Relaxed structures from a DFT study of SiI3 adsorbed on Si-terminated IrSi(011) (axes b < a < c)

They can include metastable forms and reference structures, such as a clean host or a free molecule. Learned potentials proposed many of the starting structures, and made any amorphous part.

A slab (I3Ir48Si49), relaxed in rev-vdW-DF2 with the first 48 atoms held:
100
Lattice="13.176 0 0 -5.5698 11.9409 0 0 0 25" pbc="T T F"
Si 6.923 2.416 6
Si -0.296 2.818 6
Si 2.237 5.401 6
Si 8.194 5.803 6
Si -2.449 8.386 6
Si 3.507 8.788 6
Si 6.04 11.371 6
Si -1.179 11.774 6
Ir 0.398 0.6 6.788
Ir 4.62 2.107 6.788
Ir 8.888 3.585 6.788
Ir -0.066 5.092 6.788
Ir 4.201 6.571 6.788
Ir 8.423 8.078 6.788
Ir -0.485 9.556 6.788
Ir 3.737 11.063 6.788
Ir 6.696 0.194 7.05
Ir 10.963 1.672 7.05
Ir 2.009 3.179 7.05
Ir 6.277 4.657 7.05
Ir -2.677 6.164 7.05
Ir 1.59 7.643 7.05
Ir 5.812 9.15 7.05
Ir -3.096 10.628 7.05
Si 2.703 0.961 7.837
Si 8.66 1.364 7.837
Si 11.193 3.947 7.837
Si 3.973 4.349 7.837
Si 6.506 6.932 7.837
Si -0.713 7.334 7.837
Si 1.82 9.917 7.837
Si 7.777 10.319 7.837
Si 12.434 0.724 8.916
Si 5.215 1.126 8.916
Si 7.747 3.709 8.916
Si 0.528 4.111 8.916
Si 3.061 6.694 8.916
Si 9.018 7.096 8.916
Si -1.625 9.68 8.916
Si 4.331 10.082 8.916
Ir 10.131 0.415 9.704
Ir 1.222 1.894 9.704
Ir 5.444 3.401 9.704
Ir 9.712 4.879 9.704
Ir 0.758 6.386 9.704
Ir 5.025 7.864 9.704
Ir -3.929 9.371 9.704
Ir 0.339 10.849 9.704
Ir 7.524 1.506 9.895
Ir -1.376 2.974 9.908
Ir 2.833 4.494 9.909
Ir 7.11 5.949 9.901
Ir -1.837 7.492 9.93
Ir 2.43 8.946 9.9
Ir 6.635 10.453 9.896
Ir -2.267 11.921 9.952
Si 3.507 2.284 10.724
Si 9.509 2.648 10.746
Si 4.819 5.633 10.741
Si 7.322 8.239 10.716
Si 0.147 8.626 10.729
Si 2.628 11.232 10.726
Si -4.564 11.596 10.728
Si -1.183 5.264 10.75
Si 0.114 2.135 11.882
Si 6.149 2.499 11.882
Si 8.616 5.123 11.889
Si 1.416 5.507 11.914
Si 3.89 8.095 11.876
Si -3.262 8.504 11.881
Si -0.747 11.053 11.9
Si 5.277 11.454 11.881
Ir 6.862 0.283 12.54
Ir 1.567 7.85 12.546
Ir 5.96 9.227 12.527
Ir 10.996 1.836 12.589
Ir 2.163 3.277 12.577
Ir 6.296 4.837 12.587
Ir -2.518 6.258 12.587
Ir 7.996 7.318 12.749
Ir 4.202 1.333 12.754
Ir 8.387 2.878 12.808
Ir -0.487 4.327 12.774
Ir 3.676 5.865 12.792
Ir 3.31 10.284 12.757
Ir -3.012 10.773 12.834
Ir 7.534 11.802 12.803
Ir -1.021 8.788 12.903
Si 9.101 0.622 13.402
Si 1.86 1.087 13.426
Si 4.419 3.612 13.395
Si 10.364 4.048 13.417
Si 5.662 7.031 13.406
Si -0.264 6.582 13.645
Si 8.151 9.565 13.612
Si 1.028 10.002 13.59
Si -2.071 9.834 14.755
I 0.124 6.189 16.076
I 8.273 9.171 16.13
I 0.947 10.516 16.071

A slab (I3Ir48Si49), relaxed in rev-vdW-DF2 with the first 48 atoms held:
100
Lattice="13.176 0 0 -5.5698 11.9409 0 0 0 25" pbc="T T F"
Si 6.923 2.416 6
Si -0.296 2.818 6
Si 2.237 5.401 6
Si 8.194 5.803 6
Si -2.449 8.386 6
Si 3.507 8.788 6
Si 6.04 11.371 6
Si -1.179 11.774 6
Ir 0.398 0.6 6.788
Ir 4.62 2.107 6.788
Ir 8.888 3.585 6.788
Ir -0.066 5.092 6.788
Ir 4.201 6.571 6.788
Ir 8.423 8.078 6.788
Ir -0.485 9.556 6.788
Ir 3.737 11.063 6.788
Ir 6.696 0.194 7.05
Ir 10.963 1.672 7.05
Ir 2.009 3.179 7.05
Ir 6.277 4.657 7.05
Ir -2.677 6.164 7.05
Ir 1.59 7.643 7.05
Ir 5.812 9.15 7.05
Ir -3.096 10.628 7.05
Si 2.703 0.961 7.837
Si 8.66 1.364 7.837
Si 11.193 3.947 7.837
Si 3.973 4.349 7.837
Si 6.506 6.932 7.837
Si -0.713 7.334 7.837
Si 1.82 9.917 7.837
Si 7.777 10.319 7.837
Si 12.434 0.724 8.916
Si 5.215 1.126 8.916
Si 7.747 3.709 8.916
Si 0.528 4.111 8.916
Si 3.061 6.694 8.916
Si 9.018 7.096 8.916
Si -1.625 9.68 8.916
Si 4.331 10.082 8.916
Ir 10.131 0.415 9.704
Ir 1.222 1.894 9.704
Ir 5.444 3.401 9.704
Ir 9.712 4.879 9.704
Ir 0.758 6.386 9.704
Ir 5.025 7.864 9.704
Ir -3.929 9.371 9.704
Ir 0.339 10.849 9.704
Ir 7.518 1.496 9.905
Ir -1.385 2.975 9.948
Ir 2.84 4.488 9.915
Ir 7.114 5.963 9.908
Ir -1.856 7.477 9.913
Ir 2.427 8.941 9.905
Ir -2.254 11.935 9.894
Ir 6.658 10.476 9.95
Si 3.517 2.27 10.748
Si 9.48 2.662 10.721
Si -1.179 5.272 10.736
Si 4.822 5.639 10.739
Si 0.135 8.622 10.735
Si 2.621 11.225 10.73
Si -4.54 11.618 10.712
Si 7.296 8.248 10.772
Si 0.121 2.122 11.855
Si 6.15 2.489 11.884
Si 8.601 5.123 11.88
Si 1.459 5.477 11.883
Si 3.94 8.107 11.889
Si -3.285 8.475 11.912
Si -0.79 11.092 11.875
Si 5.237 11.429 11.86
Ir -3.116 10.819 12.511
Ir 6.836 0.268 12.587
Ir 2.157 3.252 12.595
Ir 6.304 4.823 12.578
Ir -2.527 6.258 12.591
Ir 1.608 7.822 12.58
Ir 5.967 9.228 12.648
Ir 11.026 1.81 12.684
Ir 4.202 1.343 12.812
Ir 8.4 2.851 12.808
Ir -0.49 4.323 12.775
Ir 3.693 5.855 12.797
Ir 7.999 7.305 12.793
Ir -1.021 8.845 12.777
Ir 3.306 10.294 12.765
Ir 7.464 11.756 12.949
Si 1.886 1.026 13.409
Si 4.42 3.623 13.41
Si 10.339 4.062 13.417
Si -0.269 6.607 13.393
Si 5.667 7.017 13.436
Si 0.958 10.003 13.411
Si 9.049 0.619 13.507
Si 8.23 9.562 13.669
Si 11.914 0.934 14.654
I 9.844 0.059 16.085
I 8.715 9.244 16.099
I -0.037 2.267 16.371

A slab (I3Ir48Si49), relaxed in rev-vdW-DF2 with the first 48 atoms held:
100
Lattice="13.176 0 0 -5.5698 11.9409 0 0 0 25" pbc="T T F"
Si 6.923 2.416 6
Si -0.296 2.818 6
Si 2.237 5.401 6
Si 8.194 5.803 6
Si -2.449 8.386 6
Si 3.507 8.788 6
Si 6.04 11.371 6
Si -1.179 11.774 6
Ir 0.398 0.6 6.788
Ir 4.62 2.107 6.788
Ir 8.888 3.585 6.788
Ir -0.066 5.092 6.788
Ir 4.201 6.571 6.788
Ir 8.423 8.078 6.788
Ir -0.485 9.556 6.788
Ir 3.737 11.063 6.788
Ir 6.696 0.194 7.05
Ir 10.963 1.672 7.05
Ir 2.009 3.179 7.05
Ir 6.277 4.657 7.05
Ir -2.677 6.164 7.05
Ir 1.59 7.643 7.05
Ir 5.812 9.15 7.05
Ir -3.096 10.628 7.05
Si 2.703 0.961 7.837
Si 8.66 1.364 7.837
Si 11.193 3.947 7.837
Si 3.973 4.349 7.837
Si 6.506 6.932 7.837
Si -0.713 7.334 7.837
Si 1.82 9.917 7.837
Si 7.777 10.319 7.837
Si 12.434 0.724 8.916
Si 5.215 1.126 8.916
Si 7.747 3.709 8.916
Si 0.528 4.111 8.916
Si 3.061 6.694 8.916
Si 9.018 7.096 8.916
Si -1.625 9.68 8.916
Si 4.331 10.082 8.916
Ir 10.131 0.415 9.704
Ir 1.222 1.894 9.704
Ir 5.444 3.401 9.704
Ir 9.712 4.879 9.704
Ir 0.758 6.386 9.704
Ir 5.025 7.864 9.704
Ir -3.929 9.371 9.704
Ir 0.339 10.849 9.704
Ir -1.386 2.969 9.923
Ir 2.84 4.502 9.905
Ir 7.117 5.965 9.907
Ir -1.85 7.475 9.915
Ir 2.42 8.93 9.885
Ir 6.646 10.462 9.915
Ir 3.328 0.031 9.972
Ir 7.522 1.479 9.957
Si 3.514 2.309 10.693
Si -1.173 5.254 10.747
Si 4.829 5.649 10.735
Si 7.316 8.246 10.749
Si 0.123 8.628 10.735
Si 2.657 11.197 10.723
Si 9.493 2.651 10.807
Si -4.546 11.6 10.759
Si 6.195 2.504 11.838
Si 0.101 2.136 11.879
Si 8.62 5.131 11.886
Si 1.461 5.463 11.873
Si 3.938 8.139 11.86
Si -3.221 8.484 11.888
Si -0.743 11.066 11.88
Si 5.275 11.479 11.872
Ir 2.198 3.236 12.541
Ir 1.621 7.818 12.499
Ir 6.301 4.859 12.578
Ir -2.503 6.265 12.601
Ir 5.975 9.268 12.598
Ir -3.054 10.81 12.625
Ir 10.994 1.863 12.66
Ir 6.799 0.259 12.79
Ir -0.459 4.332 12.808
Ir 3.696 5.896 12.79
Ir 8.011 7.322 12.807
Ir -0.962 8.858 12.818
Ir 3.304 10.312 12.791
Ir 7.504 11.839 12.824
Ir 4.217 1.338 12.91
Ir 8.385 2.904 12.925
Si 9.157 0.624 13.442
Si 1.853 1.058 13.443
Si 4.402 3.68 13.351
Si 10.394 4.067 13.439
Si -0.244 6.62 13.413
Si 5.673 7.057 13.417
Si 8.234 9.6 13.428
Si 1.039 9.909 13.647
Si 5.713 1.009 14.698
I 7.144 2.872 15.729
I 1.884 9.492 16.002
I 4.479 0.1 16.641

A slab (I3Ir48Si49), relaxed in rev-vdW-DF2 with the first 48 atoms held:
100
Lattice="13.176 0 0 -5.5698 11.9409 0 0 0 25" pbc="T T F"
Si 6.923 2.416 6
Si -0.296 2.818 6
Si 2.237 5.401 6
Si 8.194 5.803 6
Si -2.449 8.386 6
Si 3.507 8.788 6
Si 6.04 11.371 6
Si -1.179 11.774 6
Ir 0.398 0.6 6.788
Ir 4.62 2.107 6.788
Ir 8.888 3.585 6.788
Ir -0.066 5.092 6.788
Ir 4.201 6.571 6.788
Ir 8.423 8.078 6.788
Ir -0.485 9.556 6.788
Ir 3.737 11.063 6.788
Ir 6.696 0.194 7.05
Ir 10.963 1.672 7.05
Ir 2.009 3.179 7.05
Ir 6.277 4.657 7.05
Ir -2.677 6.164 7.05
Ir 1.59 7.643 7.05
Ir 5.812 9.15 7.05
Ir -3.096 10.628 7.05
Si 2.703 0.961 7.837
Si 8.66 1.364 7.837
Si 11.193 3.947 7.837
Si 3.973 4.349 7.837
Si 6.506 6.932 7.837
Si -0.713 7.334 7.837
Si 1.82 9.917 7.837
Si 7.777 10.319 7.837
Si 12.434 0.724 8.916
Si 5.215 1.126 8.916
Si 7.747 3.709 8.916
Si 0.528 4.111 8.916
Si 3.061 6.694 8.916
Si 9.018 7.096 8.916
Si -1.625 9.68 8.916
Si 4.331 10.082 8.916
Ir 10.131 0.415 9.704
Ir 1.222 1.894 9.704
Ir 5.444 3.401 9.704
Ir 9.712 4.879 9.704
Ir 0.758 6.386 9.704
Ir 5.025 7.864 9.704
Ir -3.929 9.371 9.704
Ir 0.339 10.849 9.704
Ir 7.525 1.511 9.895
Ir -1.378 2.978 9.915
Ir 2.832 4.487 9.905
Ir 7.109 5.953 9.905
Ir -1.848 7.475 9.908
Ir 6.644 10.451 9.948
Ir -2.254 11.927 9.913
Ir 2.436 8.971 9.952
Si 3.512 2.275 10.736
Si 9.503 2.655 10.749
Si -1.173 5.262 10.739
Si 4.821 5.627 10.731
Si 7.337 8.224 10.721
Si 2.633 11.248 10.71
Si -4.538 11.608 10.737
Si 0.146 8.606 10.772
Si 0.103 2.146 11.884
Si 6.142 2.481 11.876
Si 8.587 5.133 11.884
Si 1.437 5.505 11.889
Si 3.898 8.084 11.86
Si -3.238 8.468 11.88
Si -0.746 11.055 11.913
Si 5.235 11.456 11.854
Ir 6.878 0.256 12.511
Ir 10.966 1.837 12.597
Ir 2.164 3.272 12.582
Ir 6.285 4.816 12.589
Ir -2.539 6.259 12.579
Ir 1.595 7.816 12.647
Ir -3.075 10.804 12.591
Ir 5.912 9.266 12.681
Ir 4.204 1.322 12.778
Ir 8.373 2.884 12.812
Ir -0.5 4.329 12.797
Ir 3.687 5.856 12.767
Ir 7.963 7.326 12.808
Ir -1.006 8.845 12.793
Ir 7.487 11.832 12.776
Ir 3.254 10.24 12.946
Si 9.065 0.649 13.408
Si 1.857 1.057 13.395
Si 4.416 3.604 13.412
Si 10.346 4.045 13.411
Si -0.281 6.61 13.435
Si 8.242 9.594 13.417
Si 5.667 6.971 13.507
Si 0.943 10.007 13.669
Si 4.744 9.704 14.652
I 4.816 7.466 16.086
I 0.465 10.304 16.104
I 5.448 11.379 16.363

A slab (I3Ir48Si49), relaxed in rev-vdW-DF2 with the first 48 atoms held:
100
Lattice="13.176 0 0 -5.5698 11.9409 0 0 0 25" pbc="T T F"
Si 6.923 2.416 6
Si -0.296 2.818 6
Si 2.237 5.401 6
Si 8.194 5.803 6
Si -2.449 8.386 6
Si 3.507 8.788 6
Si 6.04 11.371 6
Si -1.179 11.774 6
Ir 0.398 0.6 6.788
Ir 4.62 2.107 6.788
Ir 8.888 3.585 6.788
Ir -0.066 5.092 6.788
Ir 4.201 6.571 6.788
Ir 8.423 8.078 6.788
Ir -0.485 9.556 6.788
Ir 3.737 11.063 6.788
Ir 6.696 0.194 7.05
Ir 10.963 1.672 7.05
Ir 2.009 3.179 7.05
Ir 6.277 4.657 7.05
Ir -2.677 6.164 7.05
Ir 1.59 7.643 7.05
Ir 5.812 9.15 7.05
Ir -3.096 10.628 7.05
Si 2.703 0.961 7.837
Si 8.66 1.364 7.837
Si 11.193 3.947 7.837
Si 3.973 4.349 7.837
Si 6.506 6.932 7.837
Si -0.713 7.334 7.837
Si 1.82 9.917 7.837
Si 7.777 10.319 7.837
Si 12.434 0.724 8.916
Si 5.215 1.126 8.916
Si 7.747 3.709 8.916
Si 0.528 4.111 8.916
Si 3.061 6.694 8.916
Si 9.018 7.096 8.916
Si -1.625 9.68 8.916
Si 4.331 10.082 8.916
Ir 10.131 0.415 9.704
Ir 1.222 1.894 9.704
Ir 5.444 3.401 9.704
Ir 9.712 4.879 9.704
Ir 0.758 6.386 9.704
Ir 5.025 7.864 9.704
Ir -3.929 9.371 9.704
Ir 0.339 10.849 9.704
Ir 7.524 1.504 9.911
Ir -1.376 2.977 9.91
Ir 2.836 4.488 9.914
Ir 7.111 5.955 9.907
Ir -1.833 7.496 9.946
Ir 2.436 8.95 9.902
Ir 6.637 10.457 9.909
Ir -2.262 11.931 9.895
Si 3.512 2.267 10.739
Si 9.505 2.652 10.737
Si 4.815 5.637 10.739
Si 7.3 8.243 10.73
Si 0.158 8.629 10.711
Si 2.63 11.227 10.736
Si -4.56 11.61 10.735
Si -1.182 5.257 10.754
Si 0.102 2.116 11.886
Si 6.129 2.481 11.883
Si 8.596 5.1 11.881
Si 1.418 5.463 11.897
Si 3.892 8.094 11.882
Si -3.289 8.435 11.862
Si -0.79 11.067 11.863
Si 5.251 11.428 11.882
Ir 1.556 7.809 12.548
Ir -3.094 10.793 12.534
Ir 6.831 0.252 12.576
Ir 10.969 1.833 12.572
Ir 2.151 3.247 12.588
Ir 6.277 4.826 12.582
Ir -2.54 6.216 12.593
Ir 5.958 9.212 12.595
Ir 4.192 1.323 12.794
Ir 8.361 2.859 12.793
Ir -0.495 4.307 12.797
Ir 3.66 5.853 12.791
Ir 7.985 7.288 12.758
Ir 3.31 10.287 12.793
Ir 7.477 11.802 12.8
Ir -1.082 8.783 12.852
Si 9.087 0.625 13.401
Si 1.855 1.021 13.412
Si 4.401 3.61 13.401
Si 10.34 4.022 13.428
Si 5.642 7.011 13.422
Si 0.988 9.973 13.394
Si 8.207 9.576 13.491
Si -0.282 6.573 13.565
Si -1.678 9.061 15.049
I -4.186 9.016 16.076
I -0.495 6.81 16.262
I -0.633 10.884 16.439
